Relaxed structures: I4/mmm Ca4As2O(001) on P21/c HfO2(11-1)

4 cells of Ca4As2O(001) on 2 of HfO2(11-1), with [1-10] along [101]; the film is strained by +4.9% and +1.2% in the plane and −1.2% along its normal. The learned potential PET-MAD placed the film on the substrate, for up to three pairs of terminations. DFT then relaxed up to 6 Å on each side of the interface, with the rest of the substrate held and the rest of the film rigid, and the same atoms of each slab alone.

The interface (24 As, 48 Ca, 48 Hf and 108 O atoms), relaxed in r2SCAN+rVV10:
228
Lattice="6.7011 0 0 -0.268 13.0119 0 0 0 53.76" pbc="T T F"
O 4.355 2.137 6.907
O 0.871 8.643 6.907
O 1.393 1.304 7.354
O 4.61 7.81 7.354
O 6.086 4.485 7.453
O 2.601 10.991 7.453
Hf 6.097 2.254 7.803
Hf 2.613 8.76 7.803
O 5.948 0.157 7.857
O 2.463 6.662 7.857
O 3.078 4.288 8.016
O 6.294 10.794 8.016
Hf 4.458 5.872 8.077
Hf 0.974 12.378 8.077
Hf 2.988 2.244 8.338
Hf 6.205 8.75 8.338
Hf 1.156 5.16 8.363
Hf 4.373 11.666 8.363
O 3.2 0.106 8.861
O 6.416 6.612 8.861
O 1.008 3.191 9.066
O 4.224 9.697 9.066
O 4.912 2.402 9.398
O 1.428 8.909 9.398
O 4.22 6.134 10.038
O 0.735 12.64 10.038
O 1.455 5.437 10.421
O 4.672 11.943 10.421
O 2.738 2.02 10.638
O 5.955 8.526 10.638
Hf 6.169 6.36 10.962
Hf 2.684 12.866 10.962
O 5.993 4.32 11.117
O 2.509 10.826 11.117
Hf 1.229 3.392 11.201
Hf 4.445 9.898 11.201
Hf 4.686 2.76 11.391
Hf 1.202 9.266 11.391
O 6.627 1.845 11.504
O 3.143 8.351 11.504
Hf 2.943 6.339 11.668
Hf 6.16 12.845 11.668
O 3.189 4.167 11.966
O 6.406 10.673 11.966
O 4.451 0.744 12.175
O 0.967 7.249 12.175
O 4.879 6.458 12.546
O 1.394 12.964 12.546
O 1.018 3.814 13.215
O 4.235 10.32 13.215
O 4.93 3.023 13.585
O 1.446 9.529 13.585
O 2.709 6.116 13.794
O 5.926 12.622 13.794
Hf 2.956 3.932 14.104
Hf 6.173 10.438 14.104
O 2.761 1.908 14.244
O 5.977 8.414 14.244
Hf 4.698 1.02 14.364
Hf 1.214 7.525 14.364
Hf 1.467 0.35 14.535
Hf 4.683 6.856 14.535
O -0.08 5.967 14.655
O 3.136 12.473 14.655
Hf 6.426 3.943 14.795
Hf 2.941 10.449 14.795
O -0.029 1.759 15.105
O 3.188 8.265 15.105
O 4.452 4.853 15.313
O 0.967 11.358 15.313
O 1.662 4.062 15.684
O 4.879 10.568 15.684
O 4.503 1.417 16.353
O 1.018 7.923 16.353
O 1.714 0.626 16.724
O 4.93 7.132 16.724
O 6.194 3.72 16.932
O 2.709 10.225 16.932
Hf 6.441 1.535 17.242
Hf 2.956 8.041 17.242
O 2.761 6.017 17.382
O 5.977 12.523 17.382
Hf 4.698 5.129 17.502
Hf 1.214 11.635 17.502
Hf 1.467 4.459 17.674
Hf 4.683 10.965 17.674
O 3.404 3.57 17.793
O -0.08 10.076 17.793
Hf 3.209 1.546 17.933
Hf 6.426 8.052 17.933
O -0.029 5.868 18.243
O 3.188 12.374 18.243
O 1.235 2.456 18.452
O 4.452 8.962 18.452
O 5.147 1.665 18.822
O 1.662 8.171 18.822
O 4.503 5.526 19.491
O 1.018 12.032 19.491
O 1.698 4.725 19.848
O 4.919 11.276 19.9
O 2.982 1.302 20.084
O 6.189 7.84 20.065
Hf 6.433 5.648 20.355
Hf 2.948 12.16 20.421
O 2.764 10.141 20.531
Hf 1.483 2.724 20.643
O 6.227 3.637 20.561
Hf 4.68 9.237 20.656
Hf 4.947 2.063 20.83
Hf 1.465 8.591 20.799
O 0.181 1.17 20.922
O 3.38 7.675 20.856
Hf 3.186 5.654 21.038
Hf -0.249 12.166 21.107
O 3.445 3.45 21.367
O -0.042 9.999 21.361
O 1.227 6.554 21.56
O 4.728 0.058 21.701
O 5.12 5.968 21.914
O 1.691 12.263 22.054
O 1.264 3.075 22.624
O 4.52 9.478 22.684
O 1.678 8.709 22.9
O 5.169 2.361 23.037
O 2.951 5.353 23.111
O 6.207 11.929 23.249
Hf -0.191 9.754 23.494
Hf 3.174 3.19 23.572
O 3.026 1.143 23.742
O 0.173 5.282 23.727
Hf 1.54 6.805 23.652
Hf 5.018 0.371 23.813
Hf 4.968 6.188 23.86
Hf 1.441 12.586 24.116
Hf 0.002 3.359 24.188
O 6.406 7.733 24.215
O 3.397 7.464 24.415
Hf 3.398 9.603 24.438
O 1.434 10.508 24.548
O 0.19 1.122 24.574
O 3.503 11.905 24.574
O 4.668 4.332 24.666
O 1.863 3.341 25.104
O 5.304 10.004 25.069
Ca 3.411 4.673 26.611
Ca -0.008 8.953 26.599
Ca 0.893 1.835 26.799
Ca 3.969 11.814 26.872
As 4.183 1.819 27.105
As 0.412 5.373 27.095
As 3.539 8.818 27.222
As 0.494 11.969 27.243
Ca 5.57 3.691 29.13
O 3.78 5.264 29.1
Ca 5.362 6.947 29.077
Ca 2.011 6.982 29.067
O 0.311 8.609 29.241
Ca 5.729 0.441 29.326
Ca 2.384 0.456 29.335
O 0.64 2.08 29.316
Ca 1.996 10.245 29.261
Ca 2.154 3.742 29.45
Ca 5.362 10.195 29.421
O 3.757 11.848 29.397
As 3.906 2.078 31.317
As 0.489 5.33 31.317
As 3.772 8.584 31.317
As 0.355 11.836 31.317
Ca 0.554 2.078 31.847
Ca 3.838 5.331 31.847
Ca 0.42 8.584 31.847
Ca 3.704 11.837 31.847
Ca 3.906 2.078 34.25
Ca 0.488 5.331 34.25
Ca 3.772 8.584 34.25
Ca 0.354 11.837 34.25
As 0.552 2.077 34.78
As 3.835 5.33 34.78
As 0.418 8.583 34.78
As 3.701 11.836 34.78
Ca 2.264 0.451 36.841
Ca 5.613 0.451 36.842
O 3.905 2.079 36.839
Ca 2.196 3.704 36.842
Ca 5.547 3.704 36.841
O 0.488 5.332 36.839
Ca 2.13 6.957 36.841
Ca 5.479 6.957 36.842
O 3.771 8.585 36.839
Ca 2.062 10.21 36.842
Ca 5.413 10.21 36.841
O 0.354 11.838 36.839
As 0.556 2.078 38.902
As 3.839 5.33 38.902
As 0.422 8.584 38.902
As 3.705 11.836 38.902
Ca 3.905 2.078 39.432
Ca 0.487 5.331 39.432
Ca 3.771 8.584 39.432
Ca 0.353 11.837 39.432
Ca 0.555 2.078 41.835
Ca 3.839 5.331 41.835
Ca 0.421 8.584 41.835
Ca 3.705 11.837 41.835
As 3.902 2.077 42.366
As 0.485 5.33 42.366
As 3.768 8.583 42.366
As 0.351 11.836 42.366
Ca 2.261 0.449 44.425
Ca 5.615 0.449 44.418
Ca 2.197 3.702 44.418
Ca 5.544 3.702 44.425
Ca 2.127 6.955 44.425
Ca 5.481 6.955 44.418
Ca 2.063 10.208 44.418
Ca 5.41 10.207 44.425
O 0.554 2.077 44.466
O 3.838 5.33 44.466
O 0.42 8.583 44.466
O 3.704 11.836 44.466
As 3.902 2.071 46.492
As 0.484 5.324 46.492
As 3.768 8.577 46.492
As 0.35 11.83 46.492
Ca 0.559 2.085 46.882
Ca 3.842 5.338 46.882
Ca 0.425 8.591 46.882
Ca 3.708 11.844 46.882

The strained slab of I4/mmm Ca4As2O(001) alone (24 As, 48 Ca and 12 O atoms), relaxed in r2SCAN+rVV10:
84
Lattice="6.7011 0 0 -0.268 13.0119 0 0 0 33.6" pbc="T T F"
Ca 0.656 2.093 6.753
Ca 3.885 5.355 6.753
Ca 0.496 8.604 6.753
Ca 3.735 11.871 6.754
As 3.947 2.078 7.145
As 0.551 5.33 7.145
As 3.826 8.582 7.144
As 0.423 11.841 7.143
Ca 2.317 0.457 9.226
Ca 5.673 0.461 9.214
O 0.615 2.085 9.165
Ca 2.254 3.715 9.226
Ca 5.602 3.709 9.203
O 3.899 5.338 9.166
Ca 2.189 6.966 9.217
Ca 5.545 6.962 9.218
O 0.482 8.592 9.162
Ca 2.13 10.213 9.224
Ca 5.472 10.219 9.202
O 3.764 11.846 9.162
As 3.965 2.087 11.282
As 0.547 5.34 11.282
As 3.831 8.593 11.282
As 0.413 11.846 11.282
Ca 0.613 2.087 11.812
Ca 3.896 5.34 11.812
Ca 0.479 8.593 11.812
Ca 3.762 11.846 11.812
Ca 3.964 2.087 14.215
Ca 0.547 5.34 14.215
Ca 3.83 8.593 14.215
Ca 0.413 11.846 14.215
As 0.61 2.086 14.745
As 3.894 5.339 14.745
As 0.476 8.592 14.745
As 3.76 11.845 14.745
Ca 2.322 0.46 16.806
Ca 5.672 0.46 16.806
O 3.964 2.088 16.805
Ca 2.254 3.713 16.806
Ca 5.606 3.713 16.806
O 0.546 5.341 16.805
Ca 2.188 6.966 16.806
Ca 5.538 6.966 16.806
O 3.83 8.594 16.805
Ca 2.12 10.219 16.806
Ca 5.472 10.219 16.806
O 0.412 11.847 16.805
As 0.614 2.087 18.867
As 3.898 5.34 18.867
As 0.48 8.593 18.867
As 3.764 11.846 18.867
Ca 3.963 2.087 19.397
Ca 0.546 5.34 19.397
Ca 3.829 8.593 19.397
Ca 0.412 11.846 19.397
Ca 0.614 2.087 21.8
Ca 3.897 5.34 21.8
Ca 0.48 8.593 21.8
Ca 3.763 11.846 21.8
As 3.961 2.086 22.331
As 0.543 5.339 22.331
As 3.827 8.592 22.331
As 0.409 11.845 22.331
Ca 2.319 0.458 24.39
Ca 5.673 0.458 24.383
O 0.613 2.086 24.431
Ca 2.256 3.711 24.383
Ca 5.603 3.711 24.39
O 3.896 5.339 24.431
Ca 2.185 6.964 24.39
Ca 5.539 6.964 24.383
O 0.478 8.592 24.431
Ca 2.122 10.217 24.383
Ca 5.469 10.217 24.39
O 3.762 11.845 24.431
As 3.96 2.08 26.457
As 0.543 5.333 26.457
As 3.826 8.586 26.457
As 0.409 11.839 26.457
Ca 0.617 2.095 26.847
Ca 3.901 5.348 26.847
Ca 0.483 8.601 26.847
Ca 3.767 11.854 26.847
